Relaxed surfaces of Pt3Te8 (R-3)

Miller indices refer to the conventional cell with roughly a = 9.5 Å, c = 10.9 Å. A slab's termination, or an adsorbate's site, needn't be the most stable one. Unless it was free, the lattice is the bulk crystal's, which may come from another functional.

A (10-11) slab (6 Pt and 16 Te atoms), relaxed in RPBE with the first 11 atoms held:
22
Lattice="6.6913 0 0 -0.2181 6.6877 0 0 0 26.145" pbc="T T F"
Te 3.675 5.525 10.549
Te 0.416 3.925 10.623
Pt 6.146 6.35 11.44
Te 2.144 0.486 12.331
Te 5.403 2.087 12.256
Te 5.131 5.301 13.814
Te 1.909 3.739 13.928
Pt 6.146 2.893 14.782
Pt 2.691 6.237 14.782
Te 3.691 2.047 15.636
Te 0.47 0.485 15.75
Te 2.141 3.999 6.938
Te 5.451 5.501 6.984
Pt 3.038 6.352 7.935
Pt 6.496 3.158 7.961
Te 3.992 2.232 8.434
Te 0.713 0.605 8.455
Te 3.336 5.281 17.342
Te 0.055 3.597 17.428
Pt 5.798 6.059 18
Te 5.105 1.741 18.83
Te 1.52 6.577 19.12

A (10-11) slab (6 Pt and 16 Te atoms), relaxed in RPBE with the first 15 atoms held:
22
Lattice="6.6913 0 0 -0.2181 6.6877 0 0 0 26.145" pbc="T T F"
Te 2.141 3.999 5.688
Te 5.451 5.501 5.734
Pt 6.496 3.158 6.711
Pt 3.038 6.352 6.685
Te 0.713 0.605 7.205
Te 3.992 2.232 7.184
Te 3.675 5.525 9.299
Te 0.416 3.925 9.373
Pt 6.146 6.35 10.19
Te 5.403 2.087 11.006
Te 2.144 0.486 11.081
Te 5.131 5.301 12.564
Te 1.909 3.739 12.678
Pt 6.146 2.893 13.532
Pt 2.691 6.237 13.532
Te 0.376 0.344 14.273
Te 3.684 2.061 14.452
Te 3.363 5.29 16.081
Te 0.09 3.581 16.158
Pt 5.853 6.064 16.676
Te 5.148 1.713 17.544
Te 1.544 6.589 17.836

A (10-11) slab with CO added as an adsorbate (1 C, 1 O, 6 Pt and 16 Te atoms), relaxed in RPBE with the first 16 atoms held:
24
Lattice="6.6913 0 0 -0.2181 6.6877 0 0 0 26.145" pbc="T T F"
Te 1.52 6.577 5.775
Te 5.105 1.741 6.065
Pt 5.798 6.059 6.895
Te 0.055 3.597 7.467
Te 3.336 5.281 7.553
Te 0.47 0.485 9.145
Te 3.691 2.047 9.259
Pt 6.146 2.893 10.113
Pt 2.691 6.237 10.113
Te 1.909 3.739 10.967
Te 5.131 5.301 11.081
Te 2.144 0.486 12.564
Te 5.403 2.087 12.639
Pt 6.146 6.35 13.455
Te 0.416 3.925 14.272
Te 3.675 5.525 14.346
Te 0.58 0.561 16.028
Te 4.042 2.213 16.148
Pt 6.495 3.035 16.762
Pt 3.121 6.337 16.963
Te 2.175 3.767 17.798
Te 5.745 5.348 17.848
C 2.988 0.193 18.749
O 2.832 0.486 19.854

A (10-11) slab with CO added as an adsorbate (1 C, 1 O, 6 Pt and 16 Te atoms), relaxed in RPBE with the first 15 atoms held:
24
Lattice="6.6913 0 0 -0.2181 6.6877 0 0 0 26.145" pbc="T T F"
Te 2.141 3.999 5.688
Te 5.451 5.501 5.734
Pt 6.496 3.158 6.711
Pt 3.038 6.352 6.685
Te 0.713 0.605 7.205
Te 3.992 2.232 7.184
Te 3.675 5.525 9.299
Te 0.416 3.925 9.373
Pt 6.146 6.35 10.19
Te 5.403 2.087 11.006
Te 2.144 0.486 11.081
Te 5.131 5.301 12.564
Te 1.909 3.739 12.678
Pt 6.146 2.893 13.532
Pt 2.691 6.237 13.532
Te 0.379 0.323 14.425
Te 3.706 2.091 14.454
Te 0.323 3.596 16.041
Te 3.281 5.217 15.99
Pt 6.015 6.015 16.857
Te 5.035 1.725 17.426
Te 2.234 0.312 17.725
C 5.749 5.437 18.649
O 5.611 5.116 19.749
